Relaxed structures from a DFT study of the etch step (*Si)2(*SiH)SiBr + HBr(g) → (*Si)2SiBr2 + *SiH2 (HBr breaking the Si-Si dimer bond) on Si(100)-(2×1), with one H on each dimer atom

They can include metastable forms, forms that only their symmetry keeps from distorting, and reference structures, such as a clean host or a free molecule. Many lattices were held, and may come from another functional. Learned potentials proposed many of the starting structures, and made any amorphous part.

A slab (2 Br, 24 H and 56 Si atoms), relaxed in r2SCAN+rVV10 with the first 32 atoms held:
82
Lattice="10.8715 0 0 0 10.8715 0 0 0 25" pbc="T T F"
H 0.806 0.806 6.005
H 6.239 0.804 6
H 1.912 1.912 6.005
H 7.35 1.914 6
H 3.524 3.524 6.005
H 8.957 3.522 6
H 4.63 4.63 6.005
H 10.068 4.632 6
H 0.804 6.239 6
H 6.242 6.242 6.005
H 7.348 7.348 6.005
H 1.914 7.35 6
H 3.522 8.957 6
H 8.959 8.959 6.005
H 4.632 10.068 6
H 10.066 10.066 6.005
Si 0 0 6.928
Si 5.436 0 6.928
Si 2.718 2.718 6.928
Si 8.154 2.718 6.928
Si 0 5.436 6.928
Si 5.436 5.436 6.928
Si 2.718 8.154 6.928
Si 8.154 8.154 6.928
Si 4.077 1.359 8.287
Si 9.513 1.359 8.287
Si 1.359 4.077 8.287
Si 6.795 4.077 8.287
Si 4.077 6.795 8.287
Si 9.513 6.795 8.287
Si 1.359 9.513 8.287
Si 6.795 9.513 8.287
Si 8.128 0.026 9.645
Si 0.005 2.735 9.642
Si 5.46 2.693 9.644
Si 8.162 5.421 9.635
Si 2.691 5.462 9.649
Si 0.02 8.133 9.642
Si 5.419 8.149 9.642
Si 2.733 10.862 9.635
Si 4.077 4.077 10.919
Si 9.51 9.513 10.917
Si 1.396 1.381 10.956
Si 9.532 4.097 11.026
Si 6.772 6.757 10.958
Si 4.057 9.492 11.026
Si 6.792 1.363 11.088
Si 1.353 6.802 11.088
Si 0.01 0.009 12.223
Si 8.144 8.142 12.224
Si 2.771 2.751 12.303
Si 5.401 5.384 12.306
Si 8.196 2.768 12.418
Si 5.386 10.829 12.418
Si 10.838 5.455 12.47
Si 2.697 8.188 12.471
Si 9.592 1.32 13.667
Si 4.023 1.37 13.743
Si 1.377 4.008 13.72
Si 6.78 4.129 13.745
Si 4.142 6.779 13.723
Si 9.42 6.895 13.746
Si 6.832 9.431 13.668
Si 1.255 9.604 13.746
H 6.869 1.283 14.556
Si 8.59 10.433 14.847
Si 5.84 2.311 14.898
Si 10.268 8.755 14.926
Si 2.199 0.509 14.968
Si 0.488 2.207 14.952
Si 2.752 5.399 15.009
Si 7.643 5.952 14.969
Si 5.945 7.664 14.954
H 8.225 10.801 16.247
H 0.089 2.594 16.336
Br 1.477 6.647 16.346
H 5.559 8.064 16.338
H 2.56 0.133 16.365
H 5.85 2.3 16.379
H 8.019 5.592 16.367
H 10.474 8.552 16.383
Br 3.913 4.252 16.541
